Relaxed structures from a DFT study of Al(C2H5)2Cl adsorbed on Al-terminated Al3Ti(110)

They can include metastable forms and reference structures, such as a clean host or a free molecule. Learned potentials proposed many of the starting structures, and made any amorphous part.

A slab (Al67C4ClH10Ti18), relaxed in rev-vdW-DF2 with the first 48 atoms held:
100
Lattice="10.842 0 0 -2.7105 12.9145 0 0 0 27.5" pbc="T T F"
Al 1.355 2.152 6
Al 4.066 2.152 6
Al 6.776 2.152 6
Al 9.487 2.152 6
Al -1.355 6.457 6
Al 1.355 6.457 6
Al 4.066 6.457 6
Al 6.776 6.457 6
Al -1.355 10.762 6
Al 1.355 10.762 6
Al 4.066 10.762 6
Al 6.776 10.762 6
Al 0 0 7.355
Ti 2.711 0 7.355
Al 5.421 0 7.355
Ti 8.132 0 7.355
Ti 0 4.305 7.355
Al 2.71 4.305 7.355
Ti 5.421 4.305 7.355
Al 8.132 4.305 7.355
Al 0 8.61 7.355
Ti 2.711 8.61 7.355
Al 5.421 8.61 7.355
Ti 8.131 8.61 7.355
Al 1.355 2.152 8.71
Al 4.066 2.152 8.71
Al 6.776 2.152 8.71
Al 9.487 2.152 8.71
Al -1.355 6.457 8.71
Al 1.355 6.457 8.71
Al 4.066 6.457 8.71
Al 6.776 6.457 8.71
Al -1.355 10.762 8.71
Al 1.355 10.762 8.71
Al 4.066 10.762 8.71
Al 6.776 10.762 8.71
Ti 0 0 10.066
Al 2.711 0 10.066
Ti 5.421 0 10.066
Al 8.132 0 10.066
Al 0 4.305 10.066
Ti 2.71 4.305 10.066
Al 5.421 4.305 10.066
Ti 8.132 4.305 10.066
Ti 0 8.61 10.066
Al 2.711 8.61 10.066
Ti 5.421 8.61 10.066
Al 8.131 8.61 10.066
Al 1.354 2.15 11.369
Al 4.066 2.152 11.395
Al 6.776 2.151 11.364
Al -1.348 6.456 11.405
Al 1.361 6.455 11.408
Al 4.074 6.461 11.407
Al 6.782 6.452 11.408
Al -1.362 10.764 11.38
Al 1.349 10.757 11.408
Al 4.061 10.764 11.383
Al 6.768 10.766 11.425
Al 9.479 2.154 11.503
Ti 0.023 4.304 12.759
Ti 5.421 4.306 12.774
Ti 2.71 8.603 12.776
Ti 8.143 8.611 12.781
Ti -0.011 12.912 12.769
Ti 5.378 12.904 12.807
Al 2.668 12.906 12.916
Al 10.818 0.014 12.987
Al 2.72 4.325 12.957
Al 8.149 4.264 12.965
Al 0.008 8.583 12.963
Al 5.435 8.628 12.977
Al 1.379 2.158 13.994
Al 4.051 2.153 14.038
Al 6.725 2.164 13.969
Al -1.326 10.743 14.012
Al 4.005 10.714 13.99
Al -1.351 6.433 14.061
Al 1.357 6.447 14.066
Al 4.076 6.454 14.062
Al 6.789 6.462 14.061
Al 1.341 10.757 14.064
Al 6.818 10.74 14.17
Al 9.488 2.173 14.375
Al 5.144 12.797 15.473
C 9.521 2.572 16.376
H 9.511 3.679 16.386
Cl 6.78 11.245 16.46
H 4.878 0.724 16.588
H 0.841 2.421 16.707
H 8.59 2.267 16.885
H 5.94 2.078 17.024
H -0.049 0.951 17.145
C -0.104 2.051 17.147
C 6.887 0.102 17.198
C 5.678 1.037 17.279
H 3.88 11.989 17.48
H 7.653 0.391 17.941
H -0.108 2.381 18.199
H 5.24 1.056 18.291

A slab (Al67C4ClH10Ti18), relaxed in rev-vdW-DF2 with the first 48 atoms held:
100
Lattice="10.842 0 0 -2.7105 12.9145 0 0 0 27.5" pbc="T T F"
Al 1.355 2.152 6
Al 4.066 2.152 6
Al 6.776 2.152 6
Al 9.487 2.152 6
Al -1.355 6.457 6
Al 1.355 6.457 6
Al 4.066 6.457 6
Al 6.776 6.457 6
Al -1.355 10.762 6
Al 1.355 10.762 6
Al 4.066 10.762 6
Al 6.776 10.762 6
Al 0 0 7.355
Ti 2.711 0 7.355
Al 5.421 0 7.355
Ti 8.132 0 7.355
Ti 0 4.305 7.355
Al 2.71 4.305 7.355
Ti 5.421 4.305 7.355
Al 8.132 4.305 7.355
Al 0 8.61 7.355
Ti 2.711 8.61 7.355
Al 5.421 8.61 7.355
Ti 8.131 8.61 7.355
Al 1.355 2.152 8.71
Al 4.066 2.152 8.71
Al 6.776 2.152 8.71
Al 9.487 2.152 8.71
Al -1.355 6.457 8.71
Al 1.355 6.457 8.71
Al 4.066 6.457 8.71
Al 6.776 6.457 8.71
Al -1.355 10.762 8.71
Al 1.355 10.762 8.71
Al 4.066 10.762 8.71
Al 6.776 10.762 8.71
Ti 0 0 10.066
Al 2.711 0 10.066
Ti 5.421 0 10.066
Al 8.132 0 10.066
Al 0 4.305 10.066
Ti 2.71 4.305 10.066
Al 5.421 4.305 10.066
Ti 8.132 4.305 10.066
Ti 0 8.61 10.066
Al 2.711 8.61 10.066
Ti 5.421 8.61 10.066
Al 8.131 8.61 10.066
Al 1.354 2.15 11.362
Al 4.064 2.154 11.403
Al 6.775 2.152 11.363
Al -1.348 6.456 11.408
Al 1.361 6.455 11.409
Al 4.075 6.463 11.407
Al 6.782 6.454 11.409
Al -1.363 10.763 11.385
Al 1.348 10.757 11.407
Al 4.06 10.763 11.382
Al 6.768 10.766 11.426
Al 9.479 2.152 11.496
Ti 0.022 4.3 12.763
Ti 5.423 4.309 12.775
Ti 2.71 8.604 12.777
Ti 8.14 8.617 12.79
Ti -0.01 12.913 12.769
Ti 5.376 12.908 12.785
Al 2.67 12.91 12.912
Al 10.818 0.021 12.971
Al 2.721 4.325 12.959
Al 8.152 4.263 12.98
Al 0.005 8.588 12.965
Al 5.435 8.635 12.987
Al 1.386 2.162 13.984
Al 6.725 2.168 13.968
Al -1.332 10.749 14.019
Al 4.007 10.722 13.988
Al 4.057 2.148 14.051
Al -1.35 6.434 14.065
Al 1.356 6.448 14.066
Al 4.076 6.457 14.062
Al 6.788 6.464 14.061
Al 1.34 10.76 14.062
Al 6.808 10.775 14.174
Al 9.495 2.153 14.371
Al 5.101 12.849 15.457
C 9.592 2.359 16.404
Cl 6.72 11.407 16.48
H 0.893 2.795 16.572
H 9.274 3.408 16.557
H 5.596 0.004 16.675
H 0.477 1.089 16.873
C 6.595 0.373 16.978
H 6.495 1.474 17.019
H 8.849 1.759 16.96
C 0.133 2.126 17.019
H 0.144 2.325 18.105
H 4.295 11.646 18.37
C 4.252 12.745 18.365
H 7.949 0.191 18.696
H 6.229 0.137 19.128

A slab (Al67C4ClH10Ti18), relaxed in rev-vdW-DF2 with the first 48 atoms held:
100
Lattice="10.842 0 0 -2.7105 12.9145 0 0 0 27.5" pbc="T T F"
Al 1.355 2.152 6
Al 4.066 2.152 6
Al 6.776 2.152 6
Al 9.487 2.152 6
Al -1.355 6.457 6
Al 1.355 6.457 6
Al 4.066 6.457 6
Al 6.776 6.457 6
Al -1.355 10.762 6
Al 1.355 10.762 6
Al 4.066 10.762 6
Al 6.776 10.762 6
Al 0 0 7.355
Ti 2.711 0 7.355
Al 5.421 0 7.355
Ti 8.132 0 7.355
Ti 0 4.305 7.355
Al 2.71 4.305 7.355
Ti 5.421 4.305 7.355
Al 8.132 4.305 7.355
Al 0 8.61 7.355
Ti 2.711 8.61 7.355
Al 5.421 8.61 7.355
Ti 8.131 8.61 7.355
Al 1.355 2.152 8.71
Al 4.066 2.152 8.71
Al 6.776 2.152 8.71
Al 9.487 2.152 8.71
Al -1.355 6.457 8.71
Al 1.355 6.457 8.71
Al 4.066 6.457 8.71
Al 6.776 6.457 8.71
Al -1.355 10.762 8.71
Al 1.355 10.762 8.71
Al 4.066 10.762 8.71
Al 6.776 10.762 8.71
Ti 0 0 10.066
Al 2.711 0 10.066
Ti 5.421 0 10.066
Al 8.132 0 10.066
Al 0 4.305 10.066
Ti 2.71 4.305 10.066
Al 5.421 4.305 10.066
Ti 8.132 4.305 10.066
Ti 0 8.61 10.066
Al 2.711 8.61 10.066
Ti 5.421 8.61 10.066
Al 8.131 8.61 10.066
Al 1.348 2.151 11.387
Al 4.06 2.158 11.399
Al 6.772 2.151 11.377
Al 9.479 2.151 11.429
Al -1.35 6.454 11.41
Al 1.362 6.455 11.411
Al 4.073 6.467 11.405
Al 6.785 6.456 11.404
Al -1.356 10.764 11.362
Al 1.355 10.761 11.406
Al 4.066 10.762 11.366
Al 6.77 10.763 11.499
Ti 2.7 0.005 12.77
Ti 8.09 0.007 12.797
Ti 0.011 4.296 12.783
Ti 5.422 4.317 12.776
Ti 2.712 8.61 12.774
Ti 8.154 8.607 12.758
Al 5.38 0.001 12.916
Al 2.718 4.324 12.956
Al 8.146 4.29 12.986
Al 0.01 8.588 12.963
Al 5.44 8.654 12.966
Al 8.108 12.902 12.986
Al 1.379 2.166 14.021
Al 6.722 2.196 13.981
Al 4.01 10.745 13.973
Al -1.328 10.755 13.986
Al 4.052 2.161 14.05
Al -1.351 6.454 14.066
Al 1.358 6.453 14.068
Al 4.076 6.465 14.057
Al 6.789 6.486 14.057
Al 1.343 10.765 14.057
Al 9.523 2.168 14.178
Al 6.779 10.75 14.364
Al 7.839 0.077 15.458
H 6.854 9.276 16.396
C 6.88 10.382 16.371
Cl 9.382 1.647 16.486
H 4.881 0.606 16.617
H -1.784 10.492 16.623
H 5.979 10.707 16.915
H 3.663 11.517 16.991
C 8.135 10.893 17.086
H 8.214 11.991 17.058
C 4.075 12.538 17.086
C 5.651 0.61 17.406
H 6.021 1.644 17.498
H 4.791 12.498 17.927
H 8.162 10.584 18.145
H 5.145 0.36 18.353

A slab (Al67C4ClH10Ti18), relaxed in rev-vdW-DF2 with the first 48 atoms held:
100
Lattice="10.842 0 0 -2.7105 12.9145 0 0 0 27.5" pbc="T T F"
Al 1.355 2.152 6
Al 4.066 2.152 6
Al 6.776 2.152 6
Al 9.487 2.152 6
Al -1.355 6.457 6
Al 1.355 6.457 6
Al 4.066 6.457 6
Al 6.776 6.457 6
Al -1.355 10.762 6
Al 1.355 10.762 6
Al 4.066 10.762 6
Al 6.776 10.762 6
Al 0 0 7.355
Ti 2.711 0 7.355
Al 5.421 0 7.355
Ti 8.132 0 7.355
Ti 0 4.305 7.355
Al 2.71 4.305 7.355
Ti 5.421 4.305 7.355
Al 8.132 4.305 7.355
Al 0 8.61 7.355
Ti 2.711 8.61 7.355
Al 5.421 8.61 7.355
Ti 8.131 8.61 7.355
Al 1.355 2.152 8.71
Al 4.066 2.152 8.71
Al 6.776 2.152 8.71
Al 9.487 2.152 8.71
Al -1.355 6.457 8.71
Al 1.355 6.457 8.71
Al 4.066 6.457 8.71
Al 6.776 6.457 8.71
Al -1.355 10.762 8.71
Al 1.355 10.762 8.71
Al 4.066 10.762 8.71
Al 6.776 10.762 8.71
Ti 0 0 10.066
Al 2.711 0 10.066
Ti 5.421 0 10.066
Al 8.132 0 10.066
Al 0 4.305 10.066
Ti 2.71 4.305 10.066
Al 5.421 4.305 10.066
Ti 8.132 4.305 10.066
Ti 0 8.61 10.066
Al 2.711 8.61 10.066
Ti 5.421 8.61 10.066
Al 8.131 8.61 10.066
Al 9.484 2.143 11.403
Al 1.352 2.151 11.37
Al 4.059 2.153 11.355
Al 1.348 6.46 11.411
Al 4.064 6.463 11.405
Al 6.772 6.457 11.405
Al 9.484 6.451 11.408
Al -1.355 10.759 11.407
Al 1.36 10.765 11.411
Al 4.069 10.757 11.383
Al 6.774 10.763 11.403
Al 6.773 2.152 11.482
Ti 5.399 4.312 12.742
Ti 2.71 0.003 12.768
Ti 8.133 0.003 12.803
Ti 0.002 4.291 12.773
Ti 2.702 8.607 12.784
Ti 8.126 8.607 12.791
Al 0.011 0.022 12.906
Al 2.704 4.343 12.945
Al 5.418 0.045 12.994
Al 8.122 4.237 12.986
Al -0.01 8.604 12.973
Al 5.416 8.605 12.973
Al 1.385 2.167 13.998
Al 4.026 2.168 13.973
Al 4.019 10.732 13.997
Al 6.788 10.763 14.034
Al 9.549 2.146 14.138
Al 1.34 6.449 14.069
Al 4.066 6.449 14.062
Al 6.767 6.427 14.057
Al 9.478 6.436 14.06
Al -1.358 10.771 14.064
Al 1.338 10.767 14.06
Al 6.722 2.24 14.34
Al 8.131 0.047 15.483
Cl 9.85 1.409 16.43
C 6.541 2.624 16.351
H 6.665 3.725 16.352
H 4.351 2.745 16.479
H 5.586 10.167 16.931
H 3.631 11.814 16.94
H 5.01 1.163 16.951
C 5.201 2.247 16.986
H 7.368 2.241 16.966
C 4.664 12.157 17.136
C 5.516 10.99 17.663
H 7.296 0.031 17.903
H 6.546 11.309 17.891
H 5.144 2.556 18.044
H 5.096 10.559 18.587

A slab (Al67C4ClH10Ti18), relaxed in rev-vdW-DF2 with the first 48 atoms held:
100
Lattice="10.842 0 0 -2.7105 12.9145 0 0 0 27.5" pbc="T T F"
Al 1.355 2.152 6
Al 4.066 2.152 6
Al 6.776 2.152 6
Al 9.487 2.152 6
Al -1.355 6.457 6
Al 1.355 6.457 6
Al 4.066 6.457 6
Al 6.776 6.457 6
Al -1.355 10.762 6
Al 1.355 10.762 6
Al 4.066 10.762 6
Al 6.776 10.762 6
Al 0 0 7.355
Ti 2.711 0 7.355
Al 5.421 0 7.355
Ti 8.132 0 7.355
Ti 0 4.305 7.355
Al 2.71 4.305 7.355
Ti 5.421 4.305 7.355
Al 8.132 4.305 7.355
Al 0 8.61 7.355
Ti 2.711 8.61 7.355
Al 5.421 8.61 7.355
Ti 8.131 8.61 7.355
Al 1.355 2.152 8.71
Al 4.066 2.152 8.71
Al 6.776 2.152 8.71
Al 9.487 2.152 8.71
Al -1.355 6.457 8.71
Al 1.355 6.457 8.71
Al 4.066 6.457 8.71
Al 6.776 6.457 8.71
Al -1.355 10.762 8.71
Al 1.355 10.762 8.71
Al 4.066 10.762 8.71
Al 6.776 10.762 8.71
Ti 0 0 10.066
Al 2.711 0 10.066
Ti 5.421 0 10.066
Al 8.132 0 10.066
Al 0 4.305 10.066
Ti 2.71 4.305 10.066
Al 5.421 4.305 10.066
Ti 8.132 4.305 10.066
Ti 0 8.61 10.066
Al 2.711 8.61 10.066
Ti 5.421 8.61 10.066
Al 8.131 8.61 10.066
Al 1.353 2.155 11.427
Al 4.069 2.151 11.386
Al 6.781 2.154 11.409
Al 9.488 2.153 11.38
Al -1.354 6.457 11.393
Al 1.352 6.45 11.403
Al 4.061 6.456 11.399
Al 6.774 6.459 11.403
Al -1.353 10.763 11.41
Al 1.356 10.761 11.409
Al 4.068 10.761 11.409
Al 6.778 10.766 11.408
Ti 2.721 0.008 12.769
Ti 8.133 0.003 12.777
Ti -0.003 4.297 12.82
Ti 5.418 4.307 12.775
Ti 2.71 8.601 12.788
Ti 8.13 8.616 12.782
Al 8.117 4.316 12.939
Al 0.005 0.035 12.967
Al 2.713 4.28 12.969
Al -0.003 8.61 12.984
Al 5.422 8.62 12.963
Al 2.718 12.904 12.958
Al 4.091 2.14 14.027
Al 9.452 2.181 14.008
Al 1.357 6.443 14.049
Al 4.071 6.46 14.042
Al 9.466 6.456 14.024
Al 6.773 2.155 14.061
Al 6.769 6.458 14.054
Al -1.349 10.783 14.065
Al 1.352 10.769 14.063
Al 4.065 10.764 14.065
Al 6.781 10.77 14.06
Al 1.371 2.118 14.186
Al 0.265 4.357 15.881
H 8.556 3.988 16.353
H 2.726 5.122 16.352
Cl 1.153 2.13 16.493
H 8.912 6.533 16.631
H 1.645 6.472 16.706
C 1.75 5.372 16.813
C 9.403 4.4 16.931
C 9.045 5.8 17.451
H 9.547 3.713 17.785
H 8.1 5.808 18.02
H -1.014 6.211 18.107
C 1.803 5.035 18.316
H 2.001 3.965 18.476
H 0.857 5.272 18.825
H 2.6 5.597 18.83
